Relaxed structures from a DFT study of an O vacancy near the interface of HfO2/SiO2 on Si0.75Ge0.25(001) strained to Si

They can include metastable forms and reference structures, such as a clean host or a free molecule. Learned potentials proposed many of the starting structures, and made any amorphous part.

A reaction's end (FGe22H5Hf33O129Si100), relaxed in r2SCAN:
290
Lattice="10.8885 0 0 0 10.8885 0 1.0626 -0.3853 38.1647" pbc="T T T"
O 2.836 2.779 0.078
O 8.302 8.148 0.123
Si 4.045 3.873 0.223
Si 9.471 9.28 0.2
Si 1.59 1.76 0.33
Si 1.992 7.067 0.297
Si 4.059 9.401 0.277
Si 7.199 6.991 0.399
Si 7.498 1.812 0.49
Si 9.137 3.582 0.484
Ge 2.821 0.069 1.542
Si 0.236 8.149 1.502
Si 8.51 0.061 1.637
Si 5.672 2.785 1.609
Si 3.067 5.518 1.64
Ge 5.58 8.193 1.624
Ge 8.298 5.402 1.73
Ge 0.061 2.766 1.763
Si 4.286 1.388 2.938
Ge 1.55 4.224 2.995
Si 9.798 6.802 2.963
Si 1.512 9.536 2.97
Ge 7.01 9.625 2.967
Si 6.91 4.106 3.133
Si 4.33 6.822 3.11
Si 9.759 1.308 3.175
Ge 8.39 8.171 4.348
Si 5.604 0.054 4.372
Ge 2.922 2.749 4.357
Si 8.338 2.729 4.426
Si 0.194 5.52 4.433
Si 2.903 8.215 4.368
Si 0.251 -0.03 4.47
Si 5.646 5.489 4.513
Si 6.965 1.383 5.75
Si 1.578 1.383 5.806
Si 4.25 4.122 5.778
Si 9.727 4.11 5.78
Si 7.03 6.846 5.832
Si 1.556 6.869 5.753
Si 9.729 9.533 5.768
Si 4.274 9.565 5.769
Ge 8.345 0.017 7.129
Ge 5.6 2.734 7.14
Si 2.955 0.059 7.17
Si 0.199 2.748 7.164
Ge 2.897 5.497 7.153
Si 8.404 5.486 7.174
Si 5.641 8.214 7.173
Ge 11.056 8.165 7.165
Si 9.722 1.378 8.524
Si 1.541 4.125 8.546
Ge 6.989 4.131 8.537
Si 4.293 6.836 8.548
Ge 1.55 9.584 8.542
Si 4.281 1.394 8.588
Si 9.718 6.818 8.601
Si 6.995 9.563 8.562
Si 11.019 0.015 9.918
Si 5.679 0.058 9.938
Ge 8.339 2.699 9.947
Si 2.939 2.815 9.909
Si 5.619 5.483 9.934
Si 11.103 5.471 9.948
Si 8.346 8.206 9.935
Ge 2.928 8.188 9.961
Si 1.537 1.414 11.135
Si 9.705 4.117 11.248
Si 6.965 6.851 11.27
Si 4.346 9.584 11.269
Si 6.982 1.363 11.425
Si 4.309 4.136 11.363
Si 1.543 6.825 11.368
Si 9.674 9.553 11.362
Ge 2.942 0.122 12.507
Ge 11.038 2.679 12.545
Ge 8.335 5.478 12.627
Si 3.003 5.565 12.725
Ge 5.643 8.206 12.722
Si 11.038 8.182 12.725
Si 8.307 -0.032 12.818
Si 5.662 2.781 12.798
Ge 1.568 4.1 13.863
Si 1.612 9.616 13.871
Si 9.725 1.345 14.058
Si 4.272 1.353 14.076
Si 9.636 6.832 14.104
Si 7.01 4.2 14.163
Si 4.27 6.936 14.231
Ge 6.978 9.488 14.357
Si 2.618 2.519 15.222
Si 10.919 5.225 15.208
Si 0.509 0.216 15.276
Si 8.703 3.011 15.323
Si 3.213 8.785 15.356
Si 5.019 10.434 15.403
Si 6.048 5.975 15.472
Si 7.955 7.619 15.612
O 1.541 1.4 15.744
O 9.917 4.035 15.793
H 0.774 5.86 16.321
O 3.066 3.319 16.564
O 8.123 2.263 16.656
O 11.109 10.282 16.674
H 5.275 -0.026 16.809
O 2.393 8.665 16.816
O 5.343 5.528 16.901
F 7.92 5.161 17.102
O 8.638 7.849 17.144
H 8.785 5.418 17.473
Si 1.183 9.388 17.643
Si 2.62 3.408 18.113
Si 7.828 2.705 18.181
O 6.363 3.415 18.21
O 1.081 3.979 18.248
O 9.981 5.857 18.185
Si 5.364 4.684 18.275
Si 9.67 7.482 18.349
O 11.075 8.268 18.284
O 9.231 3.425 18.698
O 3.829 4.318 18.725
O 2.704 1.933 18.76
O 1.861 10.288 18.811
Si 10.522 4.426 18.859
O 7.531 1.411 19.083
O 5.99 5.584 19.472
Si 2.044 0.774 19.663
O 8.966 7.708 19.813
O 11.444 1.322 20.051
O 6.69 10.027 20.144
Si 7.554 0.507 20.404
O 10.745 4.729 20.412
O 9.145 0.216 20.639
O 2.906 0.545 21.009
Si 6.4 5.164 20.981
Si 10.401 1.022 21.225
O 7.841 4.5 21.255
Si 9.192 7.969 21.407
Hf 6.008 8.766 21.475
O 5.287 4.132 21.594
O 6.396 6.632 21.698
O 10.373 8.925 21.744
O 7.071 1.193 21.78
O 3.254 5.729 21.827
Hf 9.717 4.441 22.018
O 4.155 8.199 22.043
O 10.035 2.397 22.079
O 7.86 8.553 22.241
O 2.852 3.115 22.314
Si 3.891 4.336 22.35
O 9.323 6.558 22.254
O 1.556 7.671 22.309
O 11.078 0.263 22.491
Si 3.019 7.157 22.533
O 5.399 10.247 22.727
Hf 3.139 1.007 22.921
O 11.3 4.797 23.316
Hf 0.702 9.209 23.282
O 2.593 9.93 23.44
Hf 7.583 6.614 23.515
Hf 6.581 0.828 23.673
O 4.895 1.921 23.725
O 1.601 1.792 23.899
O 3.845 4.565 24.009
O 6.475 4.978 23.986
Hf 10.444 1.512 24.125
O 8.867 4.839 24.119
O 8.414 1.952 24.163
O 3.35 7.178 24.207
O 5.881 7.59 24.216
Hf 1.85 3.804 24.34
Hf 4.443 9.172 24.287
O 11.472 7.803 24.82
Hf 10.436 6.011 24.904
O 10.641 10.571 24.89
O 8.74 7.432 24.959
O 6.226 10.128 25.04
Hf 5.04 5.893 25.148
O 3.718 0.304 25.218
Hf 7.503 3.575 25.177
O 11.002 3.046 25.419
O 1.384 5.454 25.637
O 6.578 1.649 25.689
Hf 4.538 2.168 25.864
O 2.719 2.987 26.064
O 5.587 3.981 26.095
Hf 2.162 7.293 26.174
O 3.719 8.748 26.19
O 6.704 6.245 26.483
O 3.763 5.998 26.671
O 8.605 9.746 26.681
O 9.794 5.97 26.776
Hf 6.822 -0.267 26.907
Hf 10.524 10.394 26.949
O 1.456 0.75 27.007
Hf 8.3 7.564 26.951
O 1.283 9.095 27.029
O 7.998 3.732 27.066
Hf 3.022 10.45 27.064
O 9.924 1.426 27.187
Hf 0.942 2.69 27.322
O 4.691 0.874 27.506
O 6.493 8.797 27.712
Hf 6.511 4.893 28.055
O 1.95 6.882 28.233
O 9.974 7.923 28.182
O 7.264 1.111 28.341
O 10.39 3.887 28.361
Hf 8.878 2.467 28.535
O 2.241 3.769 28.481
O 4.904 3.656 28.626
Hf 3.384 5.448 28.658
O 8.025 6.149 28.711
Hf 9.957 5.828 28.915
O 5.228 6.371 29.007
O 2.772 9.699 29.027
O 10.621 10.311 29.032
Hf 0.836 8.487 29.138
Hf 5.596 1.859 29.359
O 0.924 1.843 29.504
Hf 5.764 8.311 29.546
O 7.301 3.444 29.559
O 5.409 10.467 29.817
O 3.727 1.487 30.051
O 11.071 6.913 30.273
O 9.276 1.855 30.43
Hf 2.354 2.947 30.36
O 2.901 5.091 30.542
O 7.383 8.19 30.52
Hf 10.898 0.466 30.744
Hf 3.606 10.343 30.679
O 9.537 4.644 30.891
O 4.402 8.451 31.046
O 0.916 9.339 31.045
O 5.849 2.482 31.393
Hf 7.927 3.22 31.552
O 1.945 0.836 31.757
O 1.051 3.664 31.812
Si 10.573 4.482 32.112
Si 7.709 8.383 32.091
O 3.499 3.358 32.228
O 7.068 4.907 32.221
Hf 11.161 7.846 32.301
O 9.879 0.072 32.435
O 2.389 7.19 32.417
O 9.168 7.818 32.356
O 7.46 9.929 32.47
Hf 2.51 5.162 32.619
Si 4.83 2.579 32.669
O 7.802 1.683 32.784
O 11.23 5.791 32.78
O 6.495 7.568 32.902
O 3.207 9.816 32.857
O 4.26 1.094 33.038
Si 8.405 0.224 33.08
Si 2.745 0.455 33.147
O 4.718 5.921 33.093
Hf 4.05 7.93 33.116
O 9.745 3.567 33.208
Si 6.368 5.915 33.237
O 5.438 3.302 34
O 11.192 8.707 34.087
O 1.919 0.764 34.462
O 2.433 5.172 34.581
O 8.256 0.045 34.704
O 7.18 5.819 34.65
Si 9.968 3.417 34.871
O 3.411 7.584 34.972
O 11.497 2.869 35.202
O 8.777 2.489 35.41
O 9.63 4.898 35.41
O 9.252 7.454 35.389
O 3.48 2.528 35.475
Si 5.106 2.783 35.529
Si 10.751 8.123 35.519
Si 1.947 1.949 35.581
Si 8.482 6.045 35.609
Si 2.432 6.425 35.6
Si 7.795 1.221 35.711
O 6.183 1.548 35.662
O 11.813 6.958 35.876
O 5.44 3.781 36.777
O 10.81 9.2 36.765
O 1.849 1.264 37.045
O 2.838 5.856 37.071
O 7.866 5.974 37.109
O 8.116 0.762 37.216
H 5.77 9.589 37.232
H 10.7 3.63 37.33
O 4.004 7.92 37.968

A reaction's end (FGe22H5Hf33O129Si100), relaxed in r2SCAN:
290
Lattice="10.8885 0 0 0 10.8885 0 1.0626 -0.3853 38.1647" pbc="T T T"
O 2.862 2.781 0.08
O 8.335 8.148 0.127
Si 4.068 3.879 0.219
Si 9.497 9.287 0.197
Si 1.614 1.765 0.33
Si 2.023 7.076 0.293
Si 4.096 9.406 0.279
Si 7.226 6.996 0.403
Si 7.525 1.819 0.486
Si 9.167 3.589 0.483
Ge 2.853 0.074 1.54
Si 0.27 8.159 1.497
Si 8.542 0.07 1.634
Si 5.701 2.795 1.606
Si 3.097 5.526 1.637
Ge 5.614 8.2 1.632
Ge 8.329 5.407 1.733
Ge 0.091 2.776 1.766
Si 4.321 1.395 2.936
Ge 1.585 4.231 2.997
Si 9.836 6.809 2.96
Si 1.547 9.54 2.969
Ge 7.048 9.635 2.969
Si 6.943 4.109 3.133
Si 4.364 6.824 3.112
Si 9.793 1.311 3.175
Ge 8.434 8.182 4.347
Si 5.643 0.064 4.372
Si 8.374 2.734 4.426
Ge 2.962 2.757 4.356
Si 0.232 5.53 4.434
Si 2.941 8.219 4.37
Si 0.289 -0.025 4.469
Si 5.684 5.491 4.516
Si 1.621 1.387 5.802
Si 7.005 1.39 5.755
Si 4.29 4.125 5.786
Si 9.766 4.117 5.777
Si 1.597 6.875 5.758
Si 7.077 6.852 5.824
Si 9.775 9.54 5.776
Si 4.317 9.569 5.767
Ge 8.389 0.025 7.134
Ge 5.645 2.74 7.15
Si 3.001 0.065 7.167
Si 0.243 2.754 7.156
Ge 2.939 5.502 7.163
Si 8.453 5.501 7.173
Ge 0.218 8.173 7.176
Si 5.688 8.213 7.163
Si 9.77 1.393 8.523
Si 1.579 4.122 8.549
Ge 7.031 4.158 8.534
Si 4.344 6.845 8.549
Si 4.327 1.389 8.592
Si 9.776 6.818 8.611
Ge 1.609 9.592 8.55
Si 7.046 9.55 8.554
Si 5.725 0.033 9.927
Si 11.074 0.029 9.913
Ge 8.396 2.741 9.931
Si 2.98 2.814 9.906
Si 5.662 5.498 9.947
Si 8.401 8.205 9.94
Si 11.159 5.471 9.968
Ge 2.996 8.198 9.973
Si 1.585 1.421 11.146
Si 9.748 4.136 11.282
Si 7.014 6.866 11.287
Si 4.414 9.577 11.308
Si 9.741 9.559 11.35
Si 7.034 1.376 11.353
Si 4.335 4.144 11.361
Si 1.63 6.818 11.374
Ge 2.986 0.119 12.517
Ge 11.103 2.7 12.563
Si 8.393 0.048 12.747
Si 5.676 2.729 12.722
Ge 8.353 5.491 12.672
Si 11.123 8.182 12.701
Si 3.083 5.576 12.78
Ge 5.731 8.212 12.784
Ge 1.595 4.131 13.907
Si 1.709 9.57 13.883
Si 9.818 1.332 14.067
Si 4.298 1.371 14.079
Si 7.025 4.069 14.095
Si 9.729 6.856 14.089
Si 4.424 6.894 14.323
Ge 7.065 9.672 14.303
Si 2.641 2.528 15.245
Si 0.584 0.16 15.277
Si 8.724 2.966 15.311
Si 10.915 5.225 15.262
Si 3.32 8.756 15.389
Si 5.074 10.474 15.414
H 6.905 7.262 15.504
Si 6.039 5.587 15.64
Si 8.27 7.994 15.557
O 1.595 1.364 15.728
O 9.861 4.062 15.8
H 0.781 5.844 16.372
O 8.076 2.247 16.628
O 3.035 3.297 16.617
F 7.428 5.477 16.563
O 11.184 10.237 16.68
H 5.35 0.025 16.812
O 2.48 8.651 16.834
O 5.017 5.35 16.907
O 8.771 8.034 17.127
Si 1.246 9.34 17.664
Si 2.513 3.353 18.147
Si 7.764 2.695 18.152
O 6.307 3.416 18.152
O 0.978 3.924 18.222
O 9.982 5.89 18.151
Si 5.213 4.594 18.329
Si 9.719 7.473 18.34
O 11.152 8.225 18.307
O 9.119 3.47 18.648
O 2.612 1.866 18.747
Si 10.418 4.46 18.795
O 3.714 4.21 18.855
O 1.9 10.222 18.853
O 7.472 1.411 19.07
O 5.893 5.535 19.462
Si 2.002 0.72 19.69
O 8.969 7.729 19.784
O 11.386 1.233 20.048
O 6.62 10.036 20.137
Si 7.487 0.514 20.399
O 10.664 4.699 20.366
O 9.071 0.208 20.651
O 2.867 0.543 21.039
Si 6.349 5.155 20.973
Si 10.34 0.997 21.231
O 7.793 4.5 21.25
Si 9.166 7.969 21.381
Hf 5.965 8.767 21.472
O 5.25 4.121 21.607
O 6.35 6.631 21.67
O 10.343 8.923 21.744
O 7.001 1.211 21.769
O 3.222 5.73 21.828
Hf 9.681 4.435 21.99
O 4.113 8.204 22.042
O 9.996 2.389 22.068
O 9.288 6.554 22.229
O 7.827 8.546 22.211
O 2.81 3.116 22.33
O 1.516 7.664 22.318
Si 3.853 4.335 22.356
O 11.011 0.253 22.508
Si 2.982 7.157 22.534
O 5.362 10.25 22.729
Hf 3.106 1.006 22.946
O 11.26 4.79 23.303
Hf 0.661 9.206 23.288
Hf 7.554 6.611 23.489
O 2.553 9.926 23.452
Hf 6.542 0.834 23.67
O 4.863 1.933 23.733
O 1.556 1.787 23.901
O 3.808 4.571 24.014
O 6.439 4.984 23.978
Hf 10.402 1.513 24.127
O 8.829 4.842 24.11
O 8.373 1.955 24.152
O 3.319 7.18 24.208
O 5.852 7.593 24.197
Hf 1.811 3.803 24.333
Hf 4.411 9.171 24.284
O 11.432 7.804 24.825
Hf 10.402 6.008 24.892
O 8.703 7.429 24.942
O 10.607 10.575 24.899
O 6.192 10.132 25.039
Hf 5.011 5.9 25.142
O 3.685 0.313 25.213
Hf 7.471 3.582 25.168
O 10.967 3.052 25.421
O 1.352 5.457 25.625
O 6.548 1.653 25.69
Hf 4.511 2.177 25.87
O 2.686 2.987 26.06
O 5.558 3.989 26.091
Hf 2.129 7.293 26.169
O 3.69 8.749 26.187
O 6.673 6.252 26.48
O 3.733 6.001 26.668
O 8.575 9.748 26.676
O 9.762 5.974 26.767
Hf 6.792 -0.263 26.903
Hf 8.273 7.566 26.937
O 1.428 0.752 27.011
O 1.257 9.098 27.027
Hf 10.494 10.393 26.952
O 7.97 3.735 27.059
Hf 2.994 10.452 27.06
O 9.898 1.428 27.189
Hf 0.916 2.693 27.318
O 4.664 0.873 27.505
O 6.466 8.8 27.709
Hf 6.486 4.897 28.049
O 1.918 6.881 28.229
O 9.951 7.929 28.171
O 7.239 1.115 28.338
O 10.364 3.893 28.357
Hf 8.851 2.474 28.53
O 2.217 3.773 28.479
O 4.881 3.654 28.62
Hf 3.358 5.453 28.653
O 8 6.154 28.705
Hf 9.933 5.836 28.906
O 5.203 6.373 29.004
O 2.75 9.698 29.022
O 10.597 10.314 29.036
Hf 0.813 8.492 29.134
Hf 5.575 1.86 29.358
O 0.905 1.849 29.507
Hf 5.748 8.312 29.544
O 7.279 3.451 29.558
O 5.388 10.468 29.815
O 3.708 1.488 30.053
O 11.043 6.921 30.27
O 9.255 1.86 30.426
Hf 2.339 2.952 30.358
O 2.884 5.096 30.54
O 7.367 8.196 30.522
Hf 10.881 0.473 30.742
Hf 3.583 10.342 30.675
O 9.522 4.647 30.892
O 4.385 8.452 31.043
O 0.907 9.344 31.043
O 5.836 2.485 31.392
Hf 7.911 3.226 31.548
O 1.93 0.84 31.761
O 1.039 3.669 31.812
Si 10.56 4.486 32.111
Si 7.696 8.393 32.091
O 3.488 3.364 32.228
O 7.06 4.913 32.227
Hf 11.149 7.851 32.297
O 9.866 0.079 32.436
O 2.379 7.194 32.416
O 9.157 7.832 32.359
O 7.446 9.939 32.47
Hf 2.498 5.166 32.618
Si 4.819 2.584 32.669
O 7.791 1.693 32.788
O 11.219 5.796 32.777
O 6.485 7.576 32.905
O 3.198 9.821 32.855
O 4.249 1.101 33.042
Si 8.393 0.233 33.08
Si 2.736 0.46 33.148
O 4.712 5.927 33.098
Hf 4.041 7.935 33.112
O 9.741 3.571 33.212
Si 6.362 5.924 33.242
O 5.434 3.304 33.998
O 11.192 8.708 34.085
O 1.918 0.769 34.469
O 2.425 5.179 34.581
O 8.251 0.052 34.704
O 7.178 5.83 34.655
Si 9.969 3.424 34.872
O 3.405 7.595 34.971
O 11.498 2.874 35.207
O 8.779 2.496 35.415
O 9.63 4.904 35.413
O 9.254 7.462 35.394
O 3.481 2.538 35.479
Si 5.109 2.79 35.528
Si 10.754 8.129 35.518
Si 1.949 1.956 35.584
Si 8.483 6.053 35.611
Si 2.431 6.433 35.6
Si 7.797 1.228 35.714
O 6.185 1.556 35.67
O 11.812 6.963 35.885
O 5.449 3.793 36.773
O 10.82 9.211 36.762
O 1.862 1.273 37.051
O 2.851 5.868 37.07
O 7.877 5.983 37.116
O 8.127 0.768 37.218
H 5.813 9.593 37.239
H 10.728 3.644 37.332
O 4.046 7.921 37.965

A reaction's end (FGe22H5Hf33O129Si100), relaxed in HSE06:
290
Lattice="10.8885 0 0 0 10.8885 0 1.0626 -0.3853 38.1647" pbc="T T T"
O 2.839 2.763 0.104
Si 4.044 3.856 0.238
O 8.308 8.138 0.151
Si 9.475 9.268 0.215
Si 1.595 1.744 0.342
Si 1.995 7.065 0.304
Si 4.062 9.394 0.291
Si 7.202 6.985 0.413
Si 7.493 1.8 0.509
Si 9.127 3.565 0.507
Si 0.24 8.138 1.514
Si 8.51 0.049 1.646
Ge 2.824 0.058 1.56
Si 5.669 2.775 1.628
Si 3.067 5.509 1.643
Ge 5.579 8.182 1.638
Ge 8.296 5.391 1.746
Ge 0.059 2.753 1.772
Si 4.288 1.377 2.953
Ge 1.549 4.216 2.998
Si 9.803 6.79 2.97
Si 1.511 9.524 2.982
Ge 7.01 9.616 2.977
Si 6.907 4.095 3.146
Si 4.329 6.807 3.119
Si 9.759 1.293 3.183
Si 5.605 0.044 4.381
Ge 2.921 2.74 4.361
Si 8.34 2.717 4.43
Si 0.194 5.509 4.439
Si 2.905 8.204 4.374
Ge 8.391 8.159 4.352
Si 0.251 -0.042 4.478
Si 5.645 5.479 4.523
Si 1.578 1.373 5.811
Si 6.967 1.373 5.752
Si 4.249 4.111 5.782
Si 9.728 4.098 5.783
Si 7.032 6.836 5.837
Si 1.557 6.859 5.753
Si 9.73 9.522 5.771
Si 4.275 9.554 5.774
Ge 8.347 0.007 7.129
Ge 5.601 2.723 7.14
Si 2.957 0.05 7.17
Si 0.2 2.738 7.166
Ge 2.897 5.488 7.154
Si 8.407 5.475 7.175
Si 5.643 8.204 7.174
Ge 11.058 8.153 7.166
Si 9.725 1.368 8.523
Si 1.541 4.114 8.546
Ge 6.99 4.121 8.536
Si 4.296 6.827 8.546
Ge 1.552 9.575 8.539
Si 4.282 1.383 8.588
Si 9.72 6.806 8.601
Si 6.997 9.553 8.561
Si 5.682 0.05 9.934
Si 11.02 0.005 9.913
Ge 8.341 2.688 9.944
Si 2.941 2.806 9.905
Si 5.619 5.474 9.927
Si 11.106 5.461 9.945
Si 8.348 8.195 9.929
Ge 2.931 8.179 9.958
Si 1.538 1.404 11.124
Si 9.707 4.109 11.24
Si 6.965 6.842 11.258
Si 4.351 9.576 11.263
Si 6.982 1.354 11.422
Si 4.312 4.128 11.356
Si 1.546 6.816 11.362
Si 9.675 9.542 11.353
Ge 2.946 0.116 12.496
Ge 11.039 2.667 12.534
Ge 8.334 5.471 12.614
Si 3.013 5.562 12.714
Ge 5.648 8.198 12.711
Si 11.039 8.172 12.713
Si 8.31 -0.044 12.806
Si 5.663 2.774 12.79
Ge 1.574 4.094 13.842
Si 1.616 9.604 13.856
Si 9.726 1.332 14.045
Si 4.274 1.346 14.065
Si 9.635 6.825 14.088
Si 7.011 4.194 14.151
Si 4.279 6.931 14.222
Ge 6.983 9.477 14.343
Si 2.618 2.512 15.205
Si 10.916 5.214 15.183
Si 0.514 0.206 15.255
Si 8.703 3 15.305
Si 3.22 8.78 15.338
Si 5.023 10.423 15.383
Si 6.06 5.974 15.462
Si 7.962 7.615 15.6
O 1.541 1.393 15.711
O 9.918 4.021 15.756
H 0.76 5.846 16.303
O 8.128 2.26 16.643
O 3.051 3.311 16.55
O 11.124 10.279 16.657
H 5.279 -0.042 16.789
O 2.408 8.67 16.801
O 5.354 5.532 16.89
F 7.936 5.171 17.072
O 8.65 7.853 17.128
H 8.787 5.426 17.457
Si 1.196 9.389 17.625
Si 2.615 3.41 18.098
Si 7.836 2.709 18.164
O 6.376 3.423 18.189
O 1.085 3.996 18.243
O 9.985 5.866 18.177
Si 5.369 4.683 18.259
Si 9.682 7.489 18.334
O 11.087 8.27 18.261
O 9.235 3.434 18.674
O 3.835 4.31 18.698
O 2.686 1.94 18.75
Si 10.523 4.436 18.847
O 1.868 10.291 18.794
O 7.536 1.426 19.079
O 5.984 5.574 19.466
Si 2.037 0.776 19.649
O 8.989 7.725 19.799
O 11.434 1.305 20.042
O 6.682 10.042 20.131
Si 7.547 0.517 20.395
O 10.729 4.724 20.401
O 9.135 0.223 20.639
O 2.9 0.56 20.993
Si 6.387 5.168 20.977
Si 10.394 1.022 21.219
O 7.824 4.509 21.265
Si 9.19 7.97 21.397
Hf 6 8.771 21.454
O 5.272 4.148 21.595
O 6.379 6.638 21.686
O 7.06 1.197 21.77
O 3.243 5.746 21.834
O 10.359 8.924 21.77
Hf 9.706 4.446 22.011
O 4.156 8.21 22.041
O 10.033 2.399 22.071
O 9.312 6.558 22.238
O 7.85 8.544 22.215
O 2.845 3.135 22.318
O 1.561 7.695 22.309
Si 3.881 4.355 22.354
O 11.069 0.268 22.486
Si 3.018 7.176 22.535
O 5.419 10.236 22.728
Hf 3.12 1.023 22.904
O 11.278 4.797 23.319
Hf 0.703 9.222 23.286
O 2.6 9.949 23.433
Hf 7.573 6.621 23.502
Hf 6.576 0.835 23.663
O 4.876 1.907 23.715
O 1.59 1.809 23.883
O 3.838 4.579 24.009
O 6.469 4.991 23.993
Hf 10.44 1.527 24.114
O 8.855 4.85 24.111
O 8.406 1.965 24.159
O 3.348 7.196 24.206
O 5.877 7.592 24.221
Hf 1.841 3.817 24.343
Hf 4.445 9.184 24.288
O 11.466 7.815 24.82
Hf 10.425 6.023 24.898
O 10.642 10.594 24.89
O 8.73 7.428 24.952
O 6.222 10.145 25.043
O 3.711 0.307 25.234
Hf 7.494 3.587 25.18
Hf 5.037 5.899 25.156
O 11.003 3.046 25.42
O 1.374 5.469 25.624
O 6.566 1.666 25.67
Hf 4.528 2.166 25.853
O 2.71 2.993 26.056
O 5.578 3.988 26.096
Hf 2.157 7.302 26.175
O 3.707 8.758 26.187
O 6.697 6.251 26.492
O 3.752 6.01 26.672
O 8.609 9.752 26.68
O 9.787 5.982 26.772
Hf 6.827 -0.258 26.906
Hf 8.3 7.565 26.949
Hf 10.528 10.412 26.95
O 1.457 0.757 27.018
O 1.28 9.105 27.035
O 7.982 3.737 27.072
Hf 3.02 10.455 27.075
O 9.928 1.439 27.201
Hf 0.937 2.694 27.325
O 4.69 0.891 27.505
O 6.503 8.814 27.72
Hf 6.509 4.904 28.062
O 1.943 6.888 28.23
O 9.972 7.919 28.184
O 7.256 1.127 28.333
O 10.384 3.896 28.362
Hf 8.871 2.48 28.54
O 2.239 3.771 28.483
O 4.905 3.676 28.641
Hf 3.38 5.453 28.658
O 8.024 6.158 28.709
Hf 9.956 5.84 28.911
O 5.217 6.388 29.007
O 2.771 9.702 29.038
O 10.622 10.313 29.028
Hf 0.831 8.493 29.139
Hf 5.592 1.868 29.359
O 0.92 1.852 29.519
O 7.297 3.447 29.569
Hf 5.767 8.325 29.552
O 5.403 10.475 29.808
O 3.728 1.495 30.057
O 11.065 6.919 30.273
O 9.264 1.851 30.427
Hf 2.354 2.956 30.365
O 2.89 5.091 30.539
O 7.379 8.208 30.533
Hf 10.891 0.468 30.743
Hf 3.609 10.355 30.686
O 9.543 4.63 30.914
O 0.897 9.341 31.045
O 4.415 8.472 31.058
O 5.853 2.478 31.404
Hf 7.927 3.222 31.56
O 1.945 0.829 31.76
O 1.063 3.668 31.826
Si 10.583 4.477 32.13
Si 7.715 8.393 32.1
O 3.51 3.371 32.222
O 7.072 4.905 32.244
Hf 11.161 7.847 32.306
O 9.88 0.081 32.438
O 2.399 7.197 32.421
O 9.172 7.828 32.355
O 7.469 9.935 32.488
Hf 2.517 5.171 32.621
Si 4.829 2.581 32.673
O 7.815 1.688 32.794
O 11.242 5.793 32.775
O 6.509 7.573 32.911
O 3.211 9.824 32.86
O 4.25 1.102 33.035
Si 8.413 0.231 33.09
O 4.733 5.937 33.104
Hf 4.057 7.937 33.124
Si 2.741 0.458 33.151
O 9.771 3.568 33.236
Si 6.381 5.924 33.251
O 5.427 3.293 34.011
O 11.185 8.699 34.096
O 1.919 0.77 34.465
O 2.442 5.188 34.581
O 8.266 0.051 34.712
O 7.189 5.829 34.663
Si 9.982 3.414 34.897
O 3.421 7.595 34.978
O 11.508 2.866 35.237
O 8.795 2.481 35.426
O 9.628 4.889 35.435
O 9.264 7.444 35.409
O 3.485 2.512 35.493
Si 5.109 2.771 35.539
Si 10.757 8.12 35.531
Si 1.954 1.937 35.598
Si 8.487 6.043 35.627
Si 2.445 6.436 35.604
Si 7.805 1.222 35.723
O 6.195 1.547 35.664
O 11.828 6.966 35.884
O 5.44 3.758 36.795
O 10.811 9.188 36.783
O 1.865 1.242 37.055
O 2.846 5.866 37.074
O 7.867 5.977 37.123
O 8.111 0.767 37.23
H 5.775 9.582 37.249
H 10.677 3.609 37.348
O 4.003 7.92 37.985
